Relaxed structures from a DFT study of the etch step CCl4(g) → CCl (on 4 Ti) + 3 Cl (each on 3 Ti) (CCl4 breaking its C-Cl bond) on bare Ti(0001)

They can include metastable forms and reference structures, such as a clean host or a free molecule. Learned potentials proposed many of the starting structures, and made any amorphous part.

A slab (Ti64, net moment 0.6 μB), relaxed in r2SCAN+rVV10 with the first 32 atoms held:
64
Lattice="11.7103 0 0 -5.8552 10.1414 0 0 0 25" pbc="T T F"
Ti 0 1.69 6
Ti 2.928 1.69 6
Ti 5.855 1.69 6
Ti 8.783 1.69 6
Ti -1.464 4.226 6
Ti 1.464 4.226 6
Ti 4.391 4.226 6
Ti 7.319 4.226 6
Ti -2.928 6.761 6
Ti 0 6.761 6
Ti 2.928 6.761 6
Ti 5.855 6.761 6
Ti -4.391 9.296 6
Ti -1.464 9.296 6
Ti 1.464 9.296 6
Ti 4.391 9.296 6
Ti 1.464 0.845 8.313
Ti 4.391 0.845 8.313
Ti 7.319 0.845 8.313
Ti 10.246 0.845 8.313
Ti 0 3.381 8.313
Ti 2.928 3.381 8.313
Ti 5.855 3.381 8.313
Ti 8.783 3.381 8.313
Ti -1.464 5.916 8.313
Ti 1.464 5.916 8.313
Ti 4.391 5.916 8.313
Ti 7.319 5.916 8.313
Ti -2.928 8.451 8.313
Ti 0 8.451 8.313
Ti 2.928 8.451 8.313
Ti 5.855 8.451 8.313
Ti 0 1.691 10.772
Ti 2.926 1.691 10.771
Ti 5.856 1.691 10.774
Ti 8.782 1.69 10.774
Ti -1.464 4.226 10.773
Ti 1.465 4.226 10.773
Ti 4.393 4.226 10.773
Ti 7.319 4.225 10.772
Ti -2.926 6.763 10.773
Ti 0.001 6.759 10.771
Ti 2.928 6.762 10.772
Ti 5.853 6.763 10.772
Ti -4.389 9.294 10.773
Ti -1.465 9.295 10.773
Ti 1.463 9.297 10.773
Ti 4.392 9.297 10.773
Ti 1.464 0.844 12.972
Ti 4.39 0.844 12.972
Ti 7.318 0.845 12.974
Ti 10.246 0.846 12.974
Ti 0.002 3.381 12.973
Ti 2.928 3.38 12.972
Ti 5.857 3.381 12.974
Ti 8.781 3.381 12.972
Ti -1.463 5.918 12.973
Ti 1.463 5.918 12.973
Ti 4.391 5.917 12.973
Ti 7.318 5.917 12.971
Ti -0.002 8.449 12.971
Ti -2.927 8.45 12.977
Ti 2.931 8.451 12.973
Ti 5.855 8.451 12.973
